Relaxed surfaces of Hf2MoAl3 (P63/mmc)

Miller indices refer to the conventional cell with roughly a = 5.3 Å, c = 8.7 Å. A slab's termination, or an adsorbate's site, needn't be the most stable one. Unless it was free, the lattice is the bulk crystal's, which may come from another functional.

A (10-10) slab (18 Al, 12 Hf and 6 Mo atoms), relaxed in r2SCAN:
36
Lattice="5.2458 0 0 0 8.8132 0 0 0 27.1145" pbc="T T F"
Al 2.623 6.61 7.412
Hf 0 4.938 7.681
Hf 0 8.282 7.681
Al 1.295 2.203 8.163
Al 3.951 2.203 8.163
Mo 2.623 0.005 8.995
Mo 2.623 4.402 8.995
Al 1.319 6.61 9.759
Al 3.927 6.61 9.759
Hf 0 0.44 10.522
Al 2.623 2.203 10.491
Hf 0 3.967 10.522
Al 0 6.61 12.046
Hf 2.623 4.848 12.052
Hf 2.623 8.372 12.052
Al 1.316 2.203 12.795
Al 3.929 2.203 12.795
Mo 0 0 13.557
Mo 0 4.407 13.557
Al 1.316 6.61 14.32
Al 3.929 6.61 14.32
Hf 2.623 0.441 15.062
Al 0 2.203 15.069
Hf 2.623 3.966 15.062
Hf 0 4.847 16.592
Al 2.623 6.61 16.624
Hf 0 8.373 16.592
Al 1.319 2.203 17.356
Al 3.927 2.203 17.356
Mo 2.623 4.412 18.12
Mo 2.623 8.808 18.12
Al 1.295 6.61 18.952
Al 3.951 6.61 18.952
Hf 0 0.531 19.433
Hf 0 3.875 19.433
Al 2.623 2.203 19.703

A (11-20) slab (24 Al, 16 Hf and 8 Mo atoms), relaxed in r2SCAN:
48
Lattice="8.8132 0 0 0 9.0859 0 0 0 25.49" pbc="T T F"
Al 6.61 0.904 7.679
Al 2.203 8.182 7.679
Al 2.203 1.501 8.744
Al 6.61 7.584 8.744
Mo 0 0 8.979
Mo 4.407 0 8.979
Hf 4.879 2.88 8.983
Hf 8.341 2.88 8.983
Hf 0.472 6.206 8.983
Hf 3.934 6.206 8.983
Al 2.203 3.865 9.836
Al 6.61 5.221 9.836
Al 6.61 0.682 10.268
Al 2.203 8.404 10.268
Mo 0 4.543 11.266
Mo 4.407 4.543 11.266
Al 6.61 3.018 11.439
Al 2.203 6.068 11.439
Hf 0.461 1.48 11.466
Hf 3.945 1.48 11.466
Hf 4.868 7.605 11.466
Hf 8.352 7.605 11.466
Al 2.203 3.747 12.6
Al 6.61 5.339 12.6
Al 6.61 0.796 12.89
Al 2.203 8.29 12.89
Hf 4.868 3.063 14.024
Hf 8.352 3.063 14.024
Hf 0.461 6.023 14.024
Hf 3.945 6.023 14.024
Al 2.203 1.525 14.051
Al 6.61 7.561 14.051
Mo 0 0 14.224
Mo 4.407 0 14.224
Al 2.203 3.861 15.222
Al 6.61 5.224 15.222
Al 6.61 0.678 15.654
Al 2.203 8.408 15.654
Hf 0.472 1.663 16.507
Hf 3.934 1.663 16.507
Mo 0 4.543 16.511
Mo 4.407 4.543 16.511
Hf 4.879 7.423 16.507
Hf 8.341 7.423 16.507
Al 6.61 3.041 16.746
Al 2.203 6.044 16.746
Al 2.203 3.639 17.811
Al 6.61 5.447 17.811

A (21-30) slab (36 Al, 24 Hf and 12 Mo atoms), relaxed in r2SCAN:
72
Lattice="8.8132 0 0 0 13.879 0 0 0 26.4455" pbc="T T F"
Al 6.61 10.696 7.688
Al 2.203 8.929 7.997
Al 2.203 11.479 8.529
Hf 4.906 12.849 8.677
Hf 8.314 12.849 8.677
Mo 4.408 10.062 9.119
Mo 8.812 10.062 9.119
Al 6.61 1.479 9.158
Al 6.61 8.524 9.158
Al 2.203 13.874 9.478
Hf 0.467 7.211 9.604
Hf 3.94 7.211 9.604
Hf 4.895 3.872 10.131
Hf 8.324 3.872 10.131
Al 2.203 2.479 10.316
Al 6.61 10.915 10.308
Al 2.203 9.634 10.516
Al 6.61 6.335 10.571
Mo 0.012 0.964 10.685
Mo 4.395 0.964 10.685
Al 2.203 5.022 10.819
Al 6.61 13.401 11.076
Hf 0.45 11.946 11.392
Hf 3.957 11.946 11.392
Al 6.61 1.998 11.749
Hf 4.861 9.006 11.84
Hf 8.359 9.006 11.84
Al 2.203 7.48 12.038
Al 2.203 0.473 12.11
Mo 4.409 5.937 12.112
Mo 8.811 5.937 12.112
Al 6.61 4.464 12.524
Hf 0.462 2.929 12.811
Hf 3.945 2.929 12.811
Al 6.61 11.477 12.888
Al 2.203 9.9 13.146
Al 6.61 6.953 13.299
Hf 4.868 0.045 13.634
Hf 8.352 0.045 13.634
Al 2.203 5.376 13.557
Al 2.203 12.389 13.921
Al 6.61 2.501 14.336
Mo 0.002 10.916 14.334
Mo 4.405 10.916 14.334
Al 6.61 9.373 14.407
Hf 0.454 7.847 14.605
Hf 3.952 7.847 14.605
Al 2.203 0.976 14.697
Hf 4.856 4.907 15.053
Hf 8.364 4.907 15.053
Al 2.203 3.452 15.37
Al 6.61 11.831 15.627
Mo 4.419 2.01 15.761
Mo 8.801 2.01 15.761
Al 6.61 7.219 15.93
Al 2.203 10.518 15.875
Al 6.61 0.495 16.129
Al 2.203 5.938 16.137
Hf 0.489 12.981 16.314
Hf 3.918 12.981 16.314
Hf 4.873 9.642 16.841
Hf 8.347 9.642 16.841
Al 6.61 2.979 16.967
Al 2.203 1.495 17.288
Mo 0.002 6.791 17.326
Mo 4.405 6.791 17.326
Al 2.203 8.329 17.287
Hf 0.5 4.004 17.768
Hf 3.907 4.004 17.768
Al 6.61 5.374 17.916
Al 6.61 7.924 18.449
Al 2.203 6.157 18.757

A (10-11) slab (36 Al, 24 Hf and 12 Mo atoms), relaxed in r2SCAN:
72
Lattice="10.2563 0 0 -2.683 10.1426 0 0 0 27.1142" pbc="T T F"
Al 1.761 1.805 7.852
Al 1.335 4.311 7.93
Al 0.606 7.061 7.929
Al -0.261 9.444 7.851
Mo 7.199 10.047 7.899
Hf 4.217 3.807 8.549
Hf 2.866 8.931 8.534
Al 6.456 1.696 9.027
Al 5.103 6.795 8.999
Hf 9.421 2.317 9.16
Hf 7.985 7.711 9.163
Mo 3.798 0.998 9.443
Mo 2.472 6.086 9.422
Al -0.151 5.385 9.796
Al 1.236 0.326 9.925
Hf 7.135 4.602 10.113
Hf 5.817 9.681 10.107
Hf 2.077 3.241 10.677
Hf 0.73 8.359 10.675
Al 5.002 2.676 11.149
Al 4.326 5.223 11.137
Al 3.682 7.742 11.143
Al 5.687 0.163 11.157
Mo 7.568 2.05 11.534
Mo 6.259 7.035 11.51
Al -0.113 1.325 11.929
Al -0.783 3.875 11.88
Al -1.446 6.387 11.882
Al -2.126 8.934 11.93
Hf 2.848 0.754 12.439
Hf 1.488 5.82 12.435
Hf 6.635 4.47 13.105
Hf 5.279 9.534 13.142
Al 3.682 3.703 13.207
Al 2.348 8.748 13.202
Mo 1.094 3.035 13.557
Mo -0.229 8.047 13.557
Al 8.774 2.333 13.912
Al 7.44 7.378 13.907
Hf 5.843 1.547 13.972
Hf 4.487 6.612 14.009
Hf 0.701 0.185 14.675
Hf -0.623 5.261 14.679
Al 2.992 2.148 15.184
Al 2.311 4.694 15.232
Al 1.648 7.206 15.235
Al 0.979 9.756 15.185
Mo 4.863 4.047 15.604
Mo 3.554 9.031 15.58
Al 8.118 0.776 15.957
Al 7.44 3.34 15.971
Al 6.795 5.858 15.978
Al 6.119 8.405 15.965
Hf 0.136 2.723 16.44
Hf -1.212 7.841 16.438
Hf 5.305 1.401 17.008
Hf 3.987 6.479 17.001
Al 2.313 0.612 17.189
Al 1.017 5.696 17.318
Mo 8.65 4.996 17.692
Mo 7.324 10.083 17.671
Hf 3.137 3.371 17.951
Hf 1.701 8.765 17.954
Al 6.019 4.286 18.115
Al 4.666 9.386 18.087
Hf 8.256 2.151 18.58
Hf 6.905 7.274 18.566
Mo 3.923 1.034 19.215
Al 0.26 4.021 19.185
Al -0.469 6.77 19.184
Al 1.126 1.638 19.264
Al -0.895 9.276 19.263
